Relaxed crystal structures

Zn3PBr3 (Pm), relaxed in r2SCAN+rVV10:
{"group": "Pm", "cell": {"a": 6.529, "b": 3.987, "c": 6.848, "beta": 90.11}, "sites": [["Zn", "1a", 0, 0, 0], ["Zn", "1a", 0.4801, 0, 0.7296], ["Zn", "1b", 0.034, 0.5, 0.5694], ["P", "1a", 0.1339, 0, 0.6953], ["Br", "1a", 0.6325, 0, 0.0534], ["Br", "1b", 0.1232, 0.5, 0.2007], ["Br", "1b", 0.6366, 0.5, 0.5482]]}

NaRhZn2P (P4/nmm), relaxed in r2SCAN+rVV10:
{"group": "P4/nmm", "origin": 2, "cell": {"a": 3.954, "c": 10.393}, "sites": [["Rh", "2c", 0.25, 0.25, -0.0024], ["Zn", "4f", 0.75, 0.25, 0.1668], ["P", "2c", 0.25, 0.25, 0.3106], ["Na", "2c", 0.25, 0.25, 0.5975]]}

Na4Zn3Ge2P3 (P3m1), relaxed in r2SCAN+rVV10:
{"group": "P3m1", "cell": {"a": 3.994, "c": 17.958}, "sites": [["Ge", "1b", "1/3", "2/3", 0.0245], ["Ge", "1c", "2/3", "1/3", 0.9782], ["Na", "1a", 0, 0, 0.1404], ["Na", "1a", 0, 0, 0.3786], ["Na", "1a", 0, 0, 0.6193], ["Na", "1a", 0, 0, 0.8622], ["P", "1b", "1/3", "2/3", 0.2604], ["Zn", "1c", "2/3", "1/3", 0.2602], ["P", "1c", "2/3", "1/3", 0.4963], ["Zn", "1b", "1/3", "2/3", 0.4967], ["Zn", "1b", "1/3", "2/3", 0.7424], ["P", "1c", "2/3", "1/3", 0.7425]]}

Na2LaZn2P3 (I4/mmm), relaxed in r2SCAN+rVV10:
{"group": "I4/mmm", "cell": {"a": 4.127, "c": 19.628}, "sites": [["La", "2a", 0, 0, 0], ["P", "2b", 0, 0, 0.5], ["P", "4e", 0, 0, 0.1769], ["Na", "4e", 0, 0, 0.3628], ["Zn", "4d", 0, 0.5, 0.25]]}

BeZn2P2 (P42/nmc), relaxed in r2SCAN+rVV10:
{"group": "P4_2/nmc", "origin": 1, "cell": {"a": 3.883, "c": 10.616}, "sites": [["Be", "2a", 0, 0, 0], ["Zn", "4c", 0, 0, 0.2725], ["P", "4d", 0, 0.5, 0.1077]]}

MgZn2P2 (P42/nmc), relaxed in r2SCAN+rVV10:
{"group": "P4_2/nmc", "origin": 1, "cell": {"a": 4.01, "c": 12.053}, "sites": [["Mg", "2a", 0, 0, 0], ["Zn", "4c", 0, 0, 0.2638], ["P", "4d", 0, 0.5, 0.1322]]}
